Relaxed crystal structures

Na2SrMg(PO4)2 (P21/c), relaxed in r2SCAN:
{"group": "P2_1/c", "cell": {"a": 13.447, "b": 5.253, "c": 9.163, "beta": 90.02}, "sites": [["Na", "4e", 0.0884, 0.0117, 0.6546], ["Na", "4e", 0.4117, 0.5138, 0.823], ["Sr", "4e", 0.2502, 0.0412, 0.9683], ["Mg", "2a", 0, 0, 0], ["Mg", "2b", 0.5, 0, 0], ["P", "4e", 0.133, 0.5221, 0.8223], ["P", "4e", 0.3673, 0.5101, 0.1556], ["O", "4e", 0.0805, 0.2007, 0.4023], ["O", "4e", 0.0878, 0.7266, 0.379], ["O", "4e", 0.111, 0.5031, 0.6571], ["O", "4e", 0.244, 0.5166, 0.8542], ["O", "4e", 0.2569, 0.038, 0.6794], ["O", "4e", 0.3877, 0.7275, 0.5855], ["O", "4e", 0.4119, 0.1984, 0.5564], ["O", "4e", 0.4217, 0.5025, 0.3049]]}

SrBe2(PO4)2 (P21/c), relaxed in r2SCAN:
{"group": "P2_1/c", "cell": {"a": 8.002, "b": 8.993, "c": 8.411, "beta": 90.12}, "sites": [["Sr", "4e", 0.2443, 0.0879, 0.3904], ["Be", "4e", 0.0712, 0.419, 0.2725], ["Be", "4e", 0.5737, 0.193, 0.0633], ["P", "4e", 0.9362, 0.1953, 0.0665], ["P", "4e", 0.4378, 0.4143, 0.2683], ["O", "4e", 0.99, 0.088, 0.2007], ["O", "4e", 0.5064, 0.0732, 0.1948], ["O", "4e", 0.9508, 0.3574, 0.128], ["O", "4e", 0.5564, 0.3615, 0.1352], ["O", "4e", 0.0627, 0.3191, 0.4298], ["O", "4e", 0.4436, 0.3133, 0.4141], ["O", "4e", 0.2391, 0.6617, 0.4916], ["O", "4e", 0.2592, 0.4062, 0.1985]]}

SrBPO5 (P3121), relaxed in r2SCAN:
{"group": "P3_121", "cell": {"a": 6.864, "c": 6.823}, "sites": [["Sr", "3a", 0.6064, 0, "1/3"], ["B", "3a", 0.0987, 0, "1/3"], ["P", "3b", 0.5952, 0, "5/6"], ["O", "3b", 0.0443, 0, "5/6"], ["O", "6c", 0.3373, 0.1874, 0.3721], ["O", "6c", 0.5869, 0.4488, 0.6452]]}

SrB3PO8 (P212121), relaxed in r2SCAN:
{"group": "P2_12_12_1", "cell": {"a": 7.839, "b": 8.598, "c": 7.743}, "sites": [["Sr", "4a", 0.6375, 0.0894, 0.5043], ["B", "4a", 0.5356, 0.4042, 0.3361], ["B", "4a", 0.5125, 0.4157, 0.6769], ["B", "4a", 0.3311, 0.1902, 0.8071], ["P", "4a", 0.3225, 0.1894, 0.1676], ["O", "4a", 0.4695, 0.0748, 0.2056], ["O", "4a", 0.4693, 0.0792, 0.7872], ["O", "4a", 0.3994, 0.3526, 0.1964], ["O", "4a", 0.3903, 0.3513, 0.7971], ["O", "4a", 0.6941, 0.3324, 0.3171], ["O", "4a", 0.6861, 0.3325, 0.6942], ["O", "4a", 0.752, 0.6712, 0.5117], ["O", "4a", 0.4581, 0.3731, 0.4999]]}

SrBe2(BO3)(PO4) (Pc), relaxed in r2SCAN:
{"group": "Pn", "cell": {"a": 11.884, "b": 4.64, "c": 4.482, "beta": 87.27}, "sites": [["Sr", "2a", 0, 0.2849, 0.97], ["P", "2a", 0.35, 0.2183, 0.9691], ["B", "2a", 0.6339, 0.1213, 1.0189], ["Be", "2a", 0.2182, 0.7168, 0.983], ["Be", "2a", 0.7204, 0.6318, 0.9701], ["O", "2a", -0.0392, 0.6728, 0.3426], ["O", "2a", 0.3343, 0.8964, 0.8983], ["O", "2a", 0.6162, 0.8432, 0.9255], ["O", "2a", 0.3392, 0.2676, 0.3088], ["O", "2a", 0.6104, 0.1891, 0.3138], ["O", "2a", 0.1942, 0.6834, 0.3385], ["O", "2a", 0.7475, 0.6124, 0.337]]}

BaBe2(BO3)(PO4) (Pc), no spin, relaxed in r2SCAN:
{"group": "Pn", "cell": {"a": 12.287, "b": 4.694, "c": 4.529, "beta": 88.01}, "sites": [["Ba", "2a", 0, 0.274, 0.97], ["P", "2a", 0.353, 0.2085, 0.9836], ["B", "2a", 0.645, 0.1352, 1.0269], ["Be", "2a", 0.2243, 0.7039, 0.9941], ["Be", "2a", 0.7277, 0.6439, 0.9799], ["O", "2a", -0.0379, 0.6959, 0.3617], ["O", "2a", 0.3352, 0.8892, 0.9216], ["O", "2a", 0.63, 0.8601, 0.9341], ["O", "2a", 0.3428, 0.2617, 0.319], ["O", "2a", 0.6219, 0.2051, 0.3167], ["O", "2a", 0.1984, 0.6658, 0.3452], ["O", "2a", 0.7566, 0.6192, 0.3441]]}

SrBe2(PO4)2 (P-3), relaxed in r2SCAN:
{"group": "P-3", "cell": {"a": 4.928, "c": 7.363}, "sites": [["Sr", "1a", 0, 0, 0], ["P", "2d", "1/3", "2/3", 0.2897], ["Be", "2d", "1/3", "2/3", 0.7046], ["O", "2d", "1/3", "2/3", 0.4925], ["O", "6g", 0.4138, -0.01, 0.2111]]}

SrB3PO8 (P3), no spin, relaxed in r2SCAN:
{"group": "P3", "cell": {"a": 4.703, "c": 7.184}, "sites": [["Sr", "1a", 0, 0, 0], ["B", "1b", "1/3", "2/3", 0.2219], ["B", "1c", "2/3", "1/3", 0.2367], ["O", "1b", "1/3", "2/3", 0.4302], ["O", "1c", "2/3", "1/3", 0.437], ["P", "1b", "1/3", "2/3", 0.635], ["B", "1c", "2/3", "1/3", 0.6232], ["O", "3d", 0.4843, 0.0006, 0.1546], ["O", "3d", 0.5865, 0.0069, 0.7161]]}

Li2SrMg(PO4)2 (P-3), relaxed in r2SCAN:
{"group": "P-3", "cell": {"a": 4.989, "c": 6.905}, "sites": [["Mg", "1a", 0, 0, 0], ["Sr", "1b", 0, 0, 0.5], ["P", "2d", "1/3", "2/3", 0.2582], ["Li", "2d", "1/3", "2/3", 0.7607], ["O", "2d", "1/3", "2/3", 0.4801], ["O", "6g", 0.2912, -0.0632, 0.1869]]}

Li2SrBe(PO4)2 (P-1), no spin, relaxed in r2SCAN:
{"group": "P-1", "cell": {"a": 9.915, "b": 4.857, "c": 6.929, "alpha": 90.83, "beta": 89.3, "gamma": 119.97}, "sites": [["Li", "1a", 0, 0, 0], ["Li", "1d", 0.5, 0, 0], ["Sr", "1b", 0, 0, 0.5], ["Sr", "1f", 0.5, 0, 0.5], ["P", "2i", 0.1613, 0.6789, 0.2645], ["P", "2i", 0.6757, 0.6504, 0.2651], ["Be", "2i", 0.1602, 0.6782, 0.7333], ["Li", "2i", 0.664, 0.6587, 0.774], ["O", "2i", 0.1629, 0.6801, 0.4905], ["O", "2i", 0.6652, 0.6458, 0.4856], ["O", "2i", 0.1454, 0.9585, 0.1983], ["O", "2i", 0.0102, 0.3628, 0.2072], ["O", "2i", 0.3109, 0.6965, 0.194], ["O", "2i", 0.6954, 0.9742, 0.1988], ["O", "2i", 0.5316, 0.3667, 0.1809], ["O", "2i", 0.8229, 0.6297, 0.206]]}

Li2BaSr(PO4)2 (P-3), relaxed in r2SCAN:
{"group": "P-3", "cell": {"a": 5.159, "c": 7.917}, "sites": [["Sr", "1a", 0, 0, 0], ["Ba", "1b", 0, 0, 0.5], ["P", "2d", "1/3", "2/3", 0.279], ["Li", "2d", "1/3", "2/3", 0.7182], ["O", "2d", "1/3", "2/3", 0.4733], ["O", "6g", 0.3308, -0.051, 0.2158]]}

SrMgP2O7 (P21/c), relaxed in r2SCAN:
{"group": "P2_1/n", "cell": {"a": 5.312, "b": 8.291, "c": 12.733, "beta": 90.58}, "sites": [["Sr", "4e", 0.2864, 0.3392, 0.2787], ["Mg", "4e", 0.8235, 0.1493, 0.1089], ["P", "4e", 0.7455, 0.5352, 0.1672], ["P", "4e", 0.3156, 0.2, 0.98], ["O", "4e", 0.68, 0.3591, 0.1534], ["O", "4e", 0.9522, 0.1166, 0.2642], ["O", "4e", 0.008, 0.5636, 0.2109], ["O", "4e", 0.7289, 0.6143, 0.0526], ["O", "4e", 0.196, 0.1891, 0.0878], ["O", "4e", 0.5976, 0.168, 0.9773], ["O", "4e", 0.1742, 0.0966, 0.8993]]}
